Relaxed crystal structures

YBr3 (C2/m), relaxed in r2SCAN+D4:
{"group": "C2/m", "cell": {"a": 7.13, "b": 12.317, "c": 6.881, "beta": 110.01}, "sites": [["Y", "4g", 0, 0.1664, 0], ["Br", "4i", 0.2249, 0, 0.2497], ["Br", "8j", 0.2432, 0.1762, 0.7558]]}

Y2Br3 (C2/m), relaxed in r2SCAN+D4:
{"group": "C2/m", "cell": {"a": 16.516, "b": 3.914, "c": 10.735, "beta": 119.86}, "sites": [["Y", "4i", 0.0807, 0, 0.9533], ["Y", "4i", 0.6342, 0, 0.2866], ["Br", "4i", 0.7249, 0, 0.1187], ["Br", "4i", 0.4544, 0, 0.2667], ["Br", "4i", 0.1602, 0, 0.5098]]}

YBr (R-3m), relaxed in r2SCAN+D4:
{"group": "R-3m", "cell": {"a": 3.814, "c": 29.456}, "sites": [["Y", "6c", 0, 0, 0.1199], ["Br", "6c", 0, 0, 0.3892]]}

LiY3Br4 (P21/m), relaxed in r2SCAN+D4:
{"group": "P2_1/m", "cell": {"a": 11.037, "b": 3.847, "c": 10.532, "beta": 107.29}, "sites": [["Y", "2e", 0.2649, 0.25, 0.0075], ["Y", "2e", 0.3274, 0.75, 0.3111], ["Y", "2e", 0.0279, 0.25, 0.1382], ["Br", "2e", 0.4648, 0.75, 0.1242], ["Br", "2e", 0.084, 0.75, 0.3869], ["Br", "2e", 0.3777, 0.25, 0.538], ["Br", "2e", 0.7843, 0.25, 0.2228], ["Li", "2e", 0.1635, 0.25, 0.5894]]}

YBr (P21/m), relaxed in r2SCAN+D4:
{"group": "P2_1/m", "cell": {"a": 10.934, "b": 3.9, "c": 9.228, "beta": 112.88}, "sites": [["Y", "2e", 0.7213, 0.25, -0.0051], ["Y", "2e", 0.8936, 0.75, 0.3536], ["Y", "2e", 0.0674, 0.25, 0.1646], ["Br", "2e", 0.6168, 0.75, 0.1578], ["Br", "2e", 0.1883, 0.75, 0.4492], ["Br", "2e", 0.3617, 0.25, 0.2518]]}

YBr (C2/m), relaxed in r2SCAN+D4:
{"group": "C2/m", "cell": {"a": 13.868, "b": 3.878, "c": 10.5, "beta": 124.79}, "sites": [["Y", "4i", 0.124, 0, 0.407], ["Y", "4i", 0.3697, 0, 0.3119], ["Br", "4i", 0.1071, 0, 0.88], ["Br", "4i", 0.3156, 0, 0.7578]]}

LiYBr (R-3m), relaxed in r2SCAN+D4:
{"group": "R-3m", "cell": {"a": 3.729, "c": 39.91}, "sites": [["Y", "6c", 0, 0, 0.3668], ["Br", "6c", 0, 0, 0.0889], ["Li", "6c", 0, 0, 0.2016]]}
